Relaxed structures: Pnma Sb2S3(100) on I-42d AgInSe2(101)

3 cells of Sb2S3(100) on 3 of AgInSe2(101), with [010] along [1-3-1]; the film is strained by −1.2% and −4.4% in the plane and +2.6% along its normal. The learned potential PET-MAD placed the film on the substrate, for up to three pairs of terminations. DFT then relaxed up to 6 Å on each side of the interface, with the rest of the substrate held and the rest of the film rigid, and the same atoms of each slab alone.

The interface (30 Ag, 30 In, 72 S, 48 Sb and 60 Se atoms), relaxed in r2SCAN+rVV10:
240
Lattice="9.1924 6.639 0 -9.1924 6.639 0 0 0 64" pbc="T T F"
Se -1.385 5.175 6.793
Se 4.744 5.175 6.793
Se 1.68 11.814 6.793
Se 1.494 2.68 7.705
Se -1.57 9.319 7.705
Se 4.558 9.319 7.705
In -6.527 7.086 8.081
In -0.399 7.086 8.081
In 5.729 7.086 8.081
In -3.083 4.545 8.605
In 3.045 4.545 8.605
In -0.019 11.184 8.605
Se -4.416 6.675 9.454
Se 1.713 6.675 9.454
Se 7.841 6.675 9.454
Ag 0.228 2.178 9.937
Ag -2.836 8.817 9.937
Ag 3.292 8.817 9.937
Se -1.597 3.963 10.689
Se 4.532 3.963 10.689
Se 1.468 10.602 10.689
Ag -6.144 5.971 11.332
Ag -0.015 5.971 11.332
Ag 6.113 5.971 11.332
Se 1.532 1.38 12.089
Se -1.532 8.019 12.089
Se 4.596 8.019 12.089
In -3.064 3.378 12.74
In 3.064 3.378 12.74
In 0 10.017 12.74
Se -4.564 5.392 13.419
Se 1.565 5.392 13.419
Se -1.5 12.031 13.419
In 0 0.766 14.099
In -3.064 7.405 14.099
In 3.064 7.405 14.099
Se -1.532 2.764 14.749
Se -4.596 9.403 14.749
Se 1.532 9.403 14.749
Ag -6.128 4.793 15.458
Ag 0 4.793 15.458
Ag 6.128 4.793 15.458
Se -7.693 6.806 16.137
Se -1.565 6.806 16.137
Se 4.564 6.806 16.137
Ag -6.128 8.819 16.817
Ag 0 8.819 16.817
Ag 6.128 8.819 16.817
Se -4.596 4.209 17.526
Se 1.532 4.209 17.526
Se -1.532 10.848 17.526
In -3.064 6.207 18.176
In 3.064 6.207 18.176
In 0 12.846 18.176
Se -1.5 1.581 18.856
Se -4.564 8.22 18.856
Se 1.565 8.22 18.856
In 0 3.594 19.535
In -3.064 10.233 19.535
In 3.064 10.233 19.535
Se -7.66 5.593 20.186
Se -1.532 5.593 20.186
Se 4.596 5.593 20.186
Ag -6.128 7.621 20.895
Ag 0 7.621 20.895
Ag 6.128 7.621 20.895
Se 1.5 2.995 21.574
Se -1.565 9.634 21.574
Se 4.564 9.634 21.574
Ag -3.064 5.009 22.254
Ag 3.064 5.009 22.254
Ag 0 11.648 22.254
Se -4.596 7.037 22.962
Se 1.532 7.037 22.962
Se 7.66 7.037 22.962
In 0 2.396 23.613
In -3.064 9.035 23.613
In 3.064 9.035 23.613
Se -1.5 4.41 24.292
Se 4.629 4.41 24.292
Se 1.565 11.049 24.292
In -6.128 6.423 24.972
In 0 6.423 24.972
In 6.128 6.423 24.972
Se 1.532 1.782 25.623
Se -1.532 8.421 25.623
Se 4.596 8.421 25.623
Ag -3.064 3.811 26.331
Ag 3.064 3.811 26.331
Ag 0 10.45 26.331
Se -4.629 5.824 27.011
Se 1.5 5.824 27.011
Se 7.628 5.824 27.011
Ag 0 1.198 27.69
Ag -3.064 7.837 27.69
Ag 3.064 7.837 27.69
Se -1.513 3.251 28.43
Se -4.545 9.915 28.358
Se 1.546 9.864 28.369
In -0.083 5.318 29.029
In -6.053 5.146 29.078
In 6.252 5.17 29.105
Se 4.953 7.371 29.508
Se -7.569 7.21 29.671
Se -1.639 7.269 29.808
In 2.984 2.724 30.264
In 0.088 9.155 30.42
In -2.842 2.669 30.616
Se 1.626 4.845 30.933
Se -4.457 4.713 31.097
Ag 3.03 7.318 31.055
Se -1.269 11.35 31.063
Ag -0.181 0.63 31.47
Ag -3.501 7.173 31.715
Ag -3.115 10.061 32.123
Ag -0.033 3.505 32.222
Ag 2.975 10.064 32.391
Se 1.226 8.246 32.478
Se -5.258 8.914 32.589
Se -1.838 1.935 32.878
S -3.803 6.849 34.649
S -0.89 9.153 34.627
S 2.253 11.329 34.627
Sb -6.316 7.136 35.343
Sb -0.282 11.591 35.34
S -0.669 5.658 35.383
Sb -3.316 9.364 35.437
S -3.787 3.458 35.462
S 2.401 7.869 35.521
S 0.286 0.841 36.594
S 3.316 3.038 36.64
S 6.398 5.24 36.608
Sb -2.897 5.521 36.625
Sb 0.132 7.711 36.588
Sb 3.212 9.951 36.682
Sb 6.736 8.11 37.448
Sb 0.606 3.655 37.476
Sb 3.648 5.894 37.488
S -5.751 6.33 37.609
S 0.326 10.777 37.575
S -2.728 8.526 37.684
S -1.717 3.613 38.561
S 1.327 5.865 38.551
S 4.423 8.084 38.559
Sb -8.292 6.599 38.828
Sb -5.219 8.794 38.863
Sb -2.159 11.018 38.859
S 7.538 6.915 39.52
S 1.393 2.491 39.553
S 4.476 4.713 39.554
S -3.207 5.851 40.564
S -0.143 8.064 40.564
S 2.921 10.277 40.564
Sb -3.733 3.352 41.232
Sb -0.669 5.565 41.232
Sb 2.395 7.778 41.232
S -6.289 6.958 41.517
S -3.225 9.171 41.517
S -0.161 11.384 41.517
S -1.201 3.042 42.45
S 1.863 5.255 42.45
S 4.927 7.468 42.45
Sb -4.015 7.044 42.671
Sb -0.951 9.257 42.671
Sb 2.113 11.47 42.671
Sb 1.574 2.349 43.274
Sb 4.638 4.562 43.274
Sb 7.702 6.775 43.274
S -4.328 4.166 43.502
S -1.264 6.379 43.502
S 1.801 8.592 43.502
S -8.425 6.886 44.448
S -5.361 9.099 44.448
S -2.297 11.312 44.448
Sb -1.788 3.84 44.731
Sb 1.276 6.053 44.731
Sb 4.34 8.266 44.731
S 0.749 3.558 45.382
S 3.813 5.771 45.382
S 6.877 7.984 45.382
S -3.848 6.884 46.437
S -0.784 9.097 46.437
S 2.28 11.31 46.437
Sb -6.385 7.164 47.109
Sb -3.32 9.377 47.109
Sb -0.256 11.59 47.109
S -3.826 3.555 47.386
S -0.762 5.768 47.386
S 2.302 7.981 47.386
S 0.277 0.838 48.328
S 3.341 3.051 48.328
S 6.405 5.264 48.328
Sb -3.032 5.68 48.539
Sb 0.032 7.893 48.539
Sb 3.096 10.106 48.539
Sb 0.576 3.73 49.158
Sb 3.64 5.943 49.158
Sb 6.704 8.156 49.158
S -5.791 6.35 49.382
S -2.727 8.563 49.382
S 0.337 10.776 49.382
S -1.689 3.629 50.318
S 1.375 5.842 50.318
S 4.439 8.055 50.318
Sb -8.328 6.666 50.601
Sb -5.264 8.879 50.601
Sb -2.2 11.092 50.601
S 1.392 2.53 51.265
S 4.456 4.742 51.265
S 7.521 6.955 51.265
S -3.204 5.853 52.27
S -0.14 8.066 52.27
S 2.924 10.279 52.27
Sb -3.71 3.308 52.979
Sb -0.646 5.521 52.979
Sb 2.418 7.734 52.979
S -6.325 6.997 53.306
S -3.261 9.21 53.306
S -0.197 11.423 53.306
S -1.198 3.045 54.193
S 1.866 5.258 54.193
S 4.93 7.471 54.193
Sb -3.984 6.985 54.37
Sb -0.92 9.198 54.37
Sb 2.144 11.411 54.37
Sb 1.689 2.185 55.215
S -4.346 4.19 55.202
Sb 4.753 4.398 55.215
S -1.281 6.403 55.202
Sb 7.817 6.611 55.215
S 1.783 8.616 55.202
S -8.361 6.79 56.421
S -5.297 9.002 56.421
S -2.233 11.216 56.421
Sb -1.756 3.811 56.457
Sb 1.308 6.024 56.457
Sb 4.372 8.237 56.457
S 0.715 3.603 57.22
S 3.779 5.816 57.22
S 6.843 8.029 57.22

The strained slab of Pnma Sb2S3(100) alone (72 S and 48 Sb atoms), relaxed in r2SCAN+rVV10:
120
Lattice="9.1924 6.639 0 -9.1924 6.639 0 0 0 35.84" pbc="T T F"
S -3.843 6.929 6.598
S -0.779 9.142 6.598
S 2.286 11.355 6.598
S -3.716 3.474 7.405
S -0.652 5.687 7.405
Sb -6.321 7.142 7.376
S 2.412 7.9 7.405
Sb -3.257 9.355 7.376
Sb -0.193 11.568 7.376
S 0.305 0.85 8.636
S 3.369 3.063 8.636
S 6.433 5.276 8.636
Sb -2.879 5.535 8.576
Sb 0.185 7.748 8.576
Sb 3.249 9.961 8.576
Sb 0.632 3.694 9.484
Sb 3.696 5.907 9.484
Sb 6.76 8.12 9.484
S -5.745 6.35 9.617
S -2.681 8.563 9.617
S 0.383 10.776 9.617
S -1.694 3.674 10.55
S 1.37 5.887 10.55
S 4.434 8.1 10.55
Sb -8.259 6.617 10.858
Sb -5.195 8.83 10.858
Sb -2.131 11.043 10.858
S 1.438 2.52 11.56
S 4.502 4.733 11.56
S 7.566 6.946 11.56
S -3.166 5.853 12.572
S -0.102 8.066 12.572
S 2.963 10.279 12.572
Sb -3.692 3.354 13.239
Sb -0.628 5.567 13.239
Sb 2.436 7.78 13.239
S -6.248 6.96 13.524
S -3.184 9.173 13.524
S -0.12 11.386 13.524
S -1.16 3.043 14.457
S 1.904 5.256 14.457
S 4.968 7.469 14.457
Sb -3.974 7.046 14.678
Sb -0.909 9.259 14.678
Sb 2.155 11.472 14.678
Sb 1.615 2.35 15.281
Sb 4.68 4.564 15.281
Sb 7.744 6.777 15.281
S -4.286 4.168 15.509
S -1.222 6.381 15.509
S 1.842 8.594 15.509
S -8.384 6.887 16.455
S -5.32 9.1 16.455
S -2.256 11.313 16.455
Sb -1.747 3.842 16.738
Sb 1.317 6.055 16.738
Sb 4.381 8.268 16.738
S 0.79 3.559 17.389
S 3.855 5.772 17.389
S 6.919 7.985 17.389
S -3.806 6.886 18.444
S -0.742 9.099 18.444
S 2.322 11.312 18.444
Sb -6.343 7.166 19.116
Sb -3.279 9.379 19.116
Sb -0.215 11.592 19.116
S -3.785 3.557 19.393
S -0.72 5.77 19.393
S 2.344 7.983 19.393
S 0.318 0.84 20.335
S 3.383 3.053 20.335
S 6.447 5.266 20.335
Sb -2.991 5.681 20.546
Sb 0.073 7.894 20.546
Sb 3.137 10.107 20.546
Sb 0.617 3.732 21.165
Sb 3.682 5.945 21.165
Sb 6.746 8.158 21.165
S -5.75 6.351 21.389
S -2.686 8.564 21.389
S 0.379 10.777 21.389
S -1.648 3.631 22.325
S 1.416 5.844 22.325
S 4.481 8.057 22.325
Sb -8.287 6.668 22.608
Sb -5.223 8.881 22.608
Sb -2.159 11.094 22.608
S 1.434 2.531 23.272
S 4.498 4.744 23.272
S 7.562 6.957 23.272
S -3.163 5.855 24.277
S -0.098 8.068 24.277
S 2.966 10.281 24.277
Sb -3.669 3.31 24.986
Sb -0.605 5.523 24.986
Sb 2.459 7.736 24.986
S -6.284 6.999 25.313
S -3.22 9.212 25.313
S -0.156 11.425 25.313
S -1.156 3.047 26.2
S 1.908 5.26 26.2
S 4.972 7.473 26.2
Sb -3.943 6.987 26.378
Sb -0.879 9.2 26.378
Sb 2.185 11.413 26.378
Sb 1.73 2.187 27.222
S -4.304 4.192 27.209
Sb 4.795 4.4 27.222
S -1.24 6.405 27.209
Sb 7.859 6.613 27.222
S 1.824 8.618 27.209
S -8.32 6.791 28.428
S -5.255 9.004 28.428
S -2.191 11.217 28.428
Sb -1.715 3.813 28.464
Sb 1.349 6.026 28.464
Sb 4.413 8.239 28.464
S 0.756 3.605 29.227
S 3.82 5.818 29.227
S 6.884 8.031 29.227

The interface (30 Ag, 30 In, 72 S, 48 Sb and 60 Se atoms), relaxed in r2SCAN+rVV10:
240
Lattice="9.1924 6.639 0 -9.1924 6.639 0 0 0 64" pbc="T T F"
Se -5.031 7.857 6.755
Se 1.097 7.857 6.755
Se 7.225 7.857 6.755
Ag -3.186 6.378 7.46
Ag 2.943 6.378 7.46
Ag -0.121 13.017 7.46
Ag -0.314 2.544 8.182
Ag -3.378 9.183 8.182
Ag 2.75 9.183 8.182
Se -1.37 5.061 8.525
Se 4.758 5.061 8.525
Se 1.694 11.7 8.525
In -6.029 7.21 9.023
In 0.099 7.21 9.023
In 6.227 7.21 9.023
Se 1.633 2.544 9.85
Se -1.431 9.182 9.85
Se 4.698 9.182 9.85
In -3.044 4.623 10.486
In 3.084 4.623 10.486
In 0.02 11.262 10.486
Se -4.601 6.586 11.129
Se 1.527 6.586 11.129
Se 7.656 6.586 11.129
Ag 0 1.964 11.84
Ag -3.064 8.603 11.84
Ag 3.064 8.603 11.84
Se -1.565 3.978 12.519
Se 4.564 3.978 12.519
Se 1.5 10.616 12.519
Ag -6.128 5.991 13.199
Ag 0 5.991 13.199
Ag 6.128 5.991 13.199
Se 1.532 1.38 13.907
Se -1.532 8.019 13.907
Se 4.596 8.019 13.907
In -3.064 3.378 14.558
In 3.064 3.378 14.558
In 0 10.017 14.558
Se -4.564 5.392 15.238
Se 1.565 5.392 15.238
Se -1.5 12.031 15.238
In 0 0.766 15.917
In -3.064 7.405 15.917
In 3.064 7.405 15.917
Se -1.532 2.764 16.568
Se -4.596 9.403 16.568
Se 1.532 9.403 16.568
Ag -6.128 4.793 17.276
Ag 0 4.793 17.276
Ag 6.128 4.793 17.276
Se -7.693 6.806 17.956
Se -1.565 6.806 17.956
Se 4.564 6.806 17.956
Ag -6.128 8.819 18.635
Ag 0 8.819 18.635
Ag 6.128 8.819 18.635
Se -4.596 4.209 19.344
Se 1.532 4.209 19.344
Se -1.532 10.848 19.344
In -3.064 6.207 19.994
In 3.064 6.207 19.994
In 0 12.846 19.994
Se -1.5 1.581 20.674
Se -4.564 8.22 20.674
Se 1.565 8.22 20.674
In 0 3.594 21.354
In -3.064 10.233 21.354
In 3.064 10.233 21.354
Se -7.66 5.593 22.004
Se -1.532 5.593 22.004
Se 4.596 5.593 22.004
Ag -6.128 7.621 22.713
Ag 0 7.621 22.713
Ag 6.128 7.621 22.713
Se 1.5 2.995 23.392
Se -1.565 9.634 23.392
Se 4.564 9.634 23.392
Ag -3.064 5.009 24.072
Ag 3.064 5.009 24.072
Ag 0 11.648 24.072
Se -4.596 7.037 24.78
Se 1.532 7.037 24.78
Se 7.66 7.037 24.78
In 0 2.396 25.431
In -3.064 9.035 25.431
In 3.064 9.035 25.431
Se -1.5 4.41 26.11
Se 4.629 4.41 26.11
Se 1.565 11.049 26.11
In -6.128 6.423 26.79
In 0 6.423 26.79
In 6.128 6.423 26.79
Se 1.532 1.782 27.441
Se -1.532 8.421 27.441
Se 4.596 8.421 27.441
Ag -3.035 3.811 28.193
Ag 0.083 10.405 28.245
Ag 3.162 3.784 28.255
Se 7.557 5.725 28.804
Se -4.61 5.833 28.815
Se 1.44 5.764 28.806
Ag 0.134 0.903 29.481
Ag 3.388 7.387 29.578
Ag -2.957 7.763 29.566
Se 1.948 9.686 29.972
Se -1.474 3.009 30.171
Se -4.543 9.764 30.347
In -0.128 5.167 30.814
In 6.095 5.215 30.934
In -6.089 5.273 30.898
In -0.265 9.167 31.114
In -3.456 2.667 31.75
Se -7.694 7.135 31.67
Se -1.605 7.117 31.73
Se 4.55 7.055 31.892
In 2.708 2.744 32.057
Se -0.932 11.316 32.244
Se 1.587 4.925 32.637
Se -4.55 4.637 32.886
S -0.223 0.308 34.722
S 3.003 2.373 34.669
S 5.891 4.695 34.714
Sb -6.893 6.57 35.333
Sb -0.826 11.154 35.332
Sb -3.695 8.784 35.419
S -0.279 3.657 35.513
S 2.808 5.922 35.542
S 5.882 8.092 35.556
S -4.305 6.312 36.621
S -1.217 8.507 36.676
S 1.831 10.703 36.651
Sb -1.099 1.617 36.778
Sb 1.859 3.978 36.762
Sb 5.036 6.019 36.751
Sb -4.636 3.458 37.498
Sb -1.616 5.697 37.492
Sb 1.505 7.953 37.515
S -7.41 7.407 37.596
S -4.353 9.624 37.624
S -1.337 11.883 37.686
S -2.334 3.521 38.618
S 0.75 5.684 38.564
S 3.811 7.958 38.627
Sb -4.942 7.172 38.877
Sb -1.88 9.421 38.887
Sb 1.183 11.628 38.855
S -5.442 4.659 39.566
S -2.374 6.855 39.577
S 0.681 9.067 39.594
S -0.824 1.292 40.602
S 2.241 3.505 40.602
S 5.305 5.718 40.602
Sb -0.297 3.791 41.269
Sb 2.767 6.004 41.269
Sb 5.831 8.217 41.269
S -6.934 6.824 41.555
S -3.869 9.037 41.555
S -0.805 11.25 41.555
S -2.829 4.101 42.487
S 0.235 6.314 42.487
S 3.299 8.527 42.487
Sb -0.015 0.099 42.709
Sb 3.049 2.312 42.709
Sb 6.113 4.525 42.709
Sb -5.605 4.794 43.312
Sb -2.54 7.007 43.312
Sb 0.524 9.22 43.312
S 0.297 2.977 43.54
S 3.361 5.19 43.54
S 6.426 7.403 43.54
S -4.798 6.896 44.485
S -1.734 9.109 44.485
S 1.331 11.322 44.485
Sb -2.242 3.303 44.768
Sb 0.822 5.516 44.768
Sb 3.886 7.729 44.768
S -4.779 3.585 45.419
S -1.715 5.798 45.419
S 1.349 8.011 45.419
S -0.183 0.259 46.474
S 2.881 2.472 46.474
S 5.946 4.685 46.474
Sb -6.838 6.618 47.147
Sb -3.774 8.831 47.147
Sb -0.71 11.044 47.147
S -0.204 3.588 47.423
S 2.86 5.801 47.423
S 5.924 8.014 47.423
S -4.308 6.305 48.365
S -1.243 8.518 48.365
S 1.821 10.731 48.365
Sb -0.998 1.463 48.577
Sb 2.066 3.676 48.577
Sb 5.13 5.889 48.577
Sb -4.606 3.413 49.196
Sb -1.542 5.626 49.196
Sb 1.522 7.839 49.196
S -7.432 7.432 49.419
S -4.368 9.645 49.419
S -1.303 11.858 49.419
S -2.341 3.514 50.355
S 0.723 5.727 50.355
S 3.787 7.94 50.355
Sb -4.895 7.116 50.639
Sb -1.831 9.329 50.639
Sb 1.234 11.542 50.639
S -5.423 4.614 51.303
S -2.359 6.827 51.303
S 0.706 9.04 51.303
S -0.827 1.29 52.307
S 2.238 3.503 52.307
S 5.302 5.716 52.307
Sb -0.32 3.835 53.017
Sb 2.744 6.048 53.017
Sb 5.808 8.261 53.017
S -6.898 6.785 53.343
S -3.834 8.998 53.343
S -0.769 11.211 53.343
S -2.833 4.098 54.23
S 0.232 6.311 54.23
S 3.296 8.524 54.23
Sb -0.046 0.158 54.408
Sb 3.018 2.371 54.408
Sb 6.082 4.584 54.408
S 0.315 2.953 55.239
S 3.379 5.166 55.239
S 6.443 7.379 55.239
Sb -5.72 4.958 55.253
Sb -2.655 7.171 55.253
Sb 0.409 9.384 55.253
Sb -2.274 3.332 56.495
Sb 0.79 5.545 56.495
S -4.862 6.992 56.458
Sb 3.854 7.758 56.495
S -1.798 9.206 56.458
S 1.266 11.418 56.458
S -4.745 3.54 57.257
S -1.681 5.753 57.257
S 1.383 7.966 57.257
